Relaxed surfaces of Mg14AlBe (P4/mmm)

Miller indices refer to the conventional cell with roughly a = 6.2 Å, c = 8.8 Å. A slab's termination, or an adsorbate's site, needn't be the most stable one. Unless it was free, the lattice is the bulk crystal's, which may come from another functional.

A (101) slab (2 Al, 2 Be and 28 Mg atoms), relaxed in RPBE with the first 16 atoms held:
32
Lattice="6.3722 0 0 0 10.8258 0 0 0 22.2174" pbc="T T F"
Mg 1.638 4.197 5.838
Mg 4.735 4.197 5.838
Mg 0 1.601 5.863
Mg 0 7.043 5.895
Mg 3.186 7.049 5.921
Mg 1.621 9.893 5.964
Mg 4.751 9.893 5.964
Be 3.186 1.573 6.299
Mg 1.618 2.391 8.445
Mg 4.754 2.391 8.445
Mg 0 5.2 8.551
Mg 3.186 5.2 8.551
Al 0 10.612 8.551
Mg 3.186 10.612 8.551
Mg 1.618 8.008 8.656
Mg 4.754 8.008 8.656
Mg 1.622 0.509 11.095
Mg 4.75 0.509 11.095
Mg 0 3.337 11.141
Be 3.186 8.773 11.103
Mg 3.186 3.337 11.151
Mg 1.627 6.187 11.204
Mg 4.745 6.187 11.204
Mg 0 8.75 11.156
Al 0 6.913 13.657
Mg 1.621 9.522 13.671
Mg 4.752 9.522 13.671
Mg 0 1.479 13.778
Mg 3.186 6.947 13.817
Mg 3.186 1.511 13.854
Mg 1.572 4.287 13.863
Mg 4.8 4.287 13.863

A (101) slab with Cl added as an adsorbate (2 Al, 2 Be, 1 Cl and 28 Mg atoms), relaxed in RPBE with the first 16 atoms held:
33
Lattice="6.3722 0 0 0 10.8258 0 0 0 22.2174" pbc="T T F"
Mg 3.186 1.491 5.893
Mg 1.572 4.266 5.869
Mg 4.8 4.266 5.869
Mg 3.186 6.925 5.91
Mg 0 1.458 5.964
Al 0 6.895 6.074
Mg 1.619 9.503 6.067
Mg 4.753 9.503 6.067
Mg 1.618 6.162 8.526
Mg 4.754 6.162 8.526
Mg 0 3.324 8.591
Mg 3.186 3.324 8.591
Mg 0 8.737 8.591
Be 3.186 8.737 8.591
Mg 1.618 0.486 8.656
Mg 4.754 0.486 8.656
Mg 1.622 7.979 11.102
Mg 4.75 7.979 11.102
Mg 3.186 5.181 11.208
Al 0 10.553 11.174
Mg 3.186 10.602 11.196
Mg 0 5.159 11.302
Mg 1.582 2.361 11.352
Mg 4.79 2.361 11.352
Be 3.186 1.581 13.426
Mg 3.186 7.024 13.831
Mg 0 7.102 13.81
Mg 1.63 9.887 13.779
Mg 4.742 9.887 13.779
Mg 0 1.544 13.948
Mg 1.697 4.171 13.952
Mg 4.675 4.171 13.952
Cl 0 3.385 15.75

A (101) slab with Cl added as an adsorbate (2 Al, 2 Be, 1 Cl and 28 Mg atoms), relaxed in RPBE with the first 16 atoms held:
33
Lattice="6.3722 0 0 0 10.8258 0 0 0 22.2174" pbc="T T F"
Mg 1.638 4.197 5.838
Mg 4.735 4.197 5.838
Mg 0 1.601 5.863
Mg 0 7.043 5.895
Mg 3.186 7.049 5.921
Mg 1.621 9.893 5.964
Mg 4.751 9.893 5.964
Be 3.186 1.573 6.299
Mg 1.618 2.391 8.445
Mg 4.754 2.391 8.445
Mg 0 5.2 8.551
Mg 3.186 5.2 8.551
Al 0 10.612 8.551
Mg 3.186 10.612 8.551
Mg 1.618 8.008 8.656
Mg 4.754 8.008 8.656
Be 3.186 8.822 11.035
Mg 1.619 0.496 11.094
Mg 4.754 0.496 11.094
Mg 0 8.737 11.137
Mg 0 3.332 11.151
Mg 3.187 3.355 11.264
Mg 1.651 6.201 11.298
Mg 4.722 6.201 11.298
Al 0.001 6.885 13.644
Mg 1.624 9.452 13.631
Mg 4.749 9.452 13.631
Mg 0 1.421 13.779
Mg 3.186 1.397 13.801
Mg 1.518 4.23 13.926
Mg 4.856 4.23 13.926
Mg 3.187 6.926 14.005
Cl 3.187 5.039 15.749

A (101) slab with Cl added as an adsorbate (2 Al, 2 Be, 1 Cl and 28 Mg atoms), relaxed in RPBE with the first 16 atoms held:
33
Lattice="6.3722 0 0 0 10.8258 0 0 0 22.2174" pbc="T T F"
Mg 3.186 1.491 5.893
Mg 1.572 4.266 5.869
Mg 4.8 4.266 5.869
Mg 3.186 6.925 5.91
Mg 0 1.458 5.964
Al 0 6.895 6.074
Mg 1.619 9.503 6.067
Mg 4.753 9.503 6.067
Mg 1.618 6.162 8.526
Mg 4.754 6.162 8.526
Mg 0 3.324 8.591
Mg 3.186 3.324 8.591
Mg 0 8.737 8.591
Be 3.186 8.737 8.591
Mg 1.618 0.486 8.656
Mg 4.754 0.486 8.656
Mg 1.611 7.974 11.118
Mg 4.761 7.974 11.118
Mg 0 5.169 11.247
Mg 3.186 5.165 11.24
Al 0 10.558 11.218
Mg 1.595 2.379 11.282
Mg 4.777 2.379 11.282
Mg 3.186 10.6 11.261
Be 3.186 1.598 13.474
Mg 0 1.465 13.768
Mg 3.186 7.035 13.751
Mg 1.626 9.813 13.835
Mg 4.746 9.813 13.835
Mg 1.705 4.058 13.931
Mg 4.667 4.058 13.931
Mg 0 7.078 13.897
Cl 0 5.052 15.611

A (101) slab with OH added as an adsorbate (2 Al, 2 Be, 1 H, 28 Mg and 1 O atoms), relaxed in RPBE with the first 16 atoms held:
34
Lattice="6.3722 0 0 0 10.8258 0 0 0 22.2174" pbc="T T F"
Mg 3.186 1.491 5.893
Mg 1.572 4.266 5.869
Mg 4.8 4.266 5.869
Mg 3.186 6.925 5.91
Mg 0 1.458 5.964
Al 0 6.895 6.074
Mg 1.619 9.503 6.067
Mg 4.753 9.503 6.067
Mg 1.618 6.162 8.526
Mg 4.754 6.162 8.526
Mg 0 3.324 8.591
Mg 3.186 3.324 8.591
Mg 0 8.737 8.591
Be 3.186 8.737 8.591
Mg 1.618 0.486 8.656
Mg 4.754 0.486 8.656
Mg 1.624 7.992 11.106
Mg 4.748 7.992 11.106
Mg 3.186 5.187 11.229
Al 0 10.57 11.176
Mg 3.186 10.614 11.202
Mg 1.584 2.375 11.338
Mg 4.788 2.375 11.338
Mg 0 5.179 11.276
Be 3.186 1.604 13.441
Mg 0 7.144 13.808
Mg 1.629 9.933 13.783
Mg 4.743 9.933 13.783
Mg 0 1.597 13.942
Mg 3.186 7.035 13.853
Mg 1.669 4.169 13.97
Mg 4.704 4.169 13.97
O 0 3.401 15.015
H 0 3.385 15.988

A (101) slab with OH added as an adsorbate (2 Al, 2 Be, 1 H, 28 Mg and 1 O atoms), relaxed in RPBE with the first 16 atoms held:
34
Lattice="6.3722 0 0 0 10.8258 0 0 0 22.2174" pbc="T T F"
Mg 3.186 1.491 5.893
Mg 1.572 4.266 5.869
Mg 4.8 4.266 5.869
Mg 3.186 6.925 5.91
Mg 0 1.458 5.964
Al 0 6.895 6.074
Mg 1.619 9.503 6.067
Mg 4.753 9.503 6.067
Mg 1.618 6.162 8.526
Mg 4.754 6.162 8.526
Mg 0 3.324 8.591
Mg 3.186 3.324 8.591
Mg 0 8.737 8.591
Be 3.186 8.737 8.591
Mg 1.618 0.486 8.656
Mg 4.754 0.486 8.656
Mg 1.622 7.988 11.139
Mg 4.751 7.988 11.139
Mg 0 5.148 11.206
Al 0 10.57 11.167
Mg 1.583 2.38 11.276
Mg 4.789 2.38 11.276
Mg 3.186 5.193 11.26
Mg 3.186 10.629 11.264
Be 3.186 1.734 13.393
Mg 0 6.898 13.818
Mg 1.645 9.819 13.817
Mg 4.727 9.819 13.817
Mg 0 1.628 13.854
Mg 1.651 4.151 13.924
Mg 4.721 4.151 13.924
Mg 3.186 7.023 13.885
O 0 10.636 14.847
H 0 10.62 15.82

A (101) slab with OH added as an adsorbate (2 Al, 2 Be, 1 H, 28 Mg and 1 O atoms), relaxed in RPBE with the first 16 atoms held:
34
Lattice="6.3722 0 0 0 10.8258 0 0 0 22.2174" pbc="T T F"
Mg 1.638 4.197 5.838
Mg 4.735 4.197 5.838
Mg 0 1.601 5.863
Mg 0 7.043 5.895
Mg 3.186 7.049 5.921
Mg 1.621 9.893 5.964
Mg 4.751 9.893 5.964
Be 3.186 1.573 6.299
Mg 1.618 2.391 8.445
Mg 4.754 2.391 8.445
Mg 0 5.2 8.551
Mg 3.186 5.2 8.551
Al 0 10.612 8.551
Mg 3.186 10.612 8.551
Mg 1.618 8.008 8.656
Mg 4.754 8.008 8.656
Mg 1.624 0.496 11.143
Mg 4.749 0.496 11.142
Be 3.186 8.783 11.082
Mg -0.001 3.338 11.2
Mg 3.186 3.38 11.178
Mg 1.644 6.206 11.227
Mg 4.726 6.207 11.228
Mg 0.001 8.746 11.183
Al 6.371 6.826 13.6
Mg 1.573 9.534 13.719
Mg 4.794 9.533 13.715
Mg 6.37 1.462 13.839
Mg 3.185 1.579 13.8
Mg 1.567 4.272 13.887
Mg 4.802 4.273 13.887
Mg 3.184 6.87 13.857
O 3.185 8.724 14.785
H 3.186 8.783 15.757
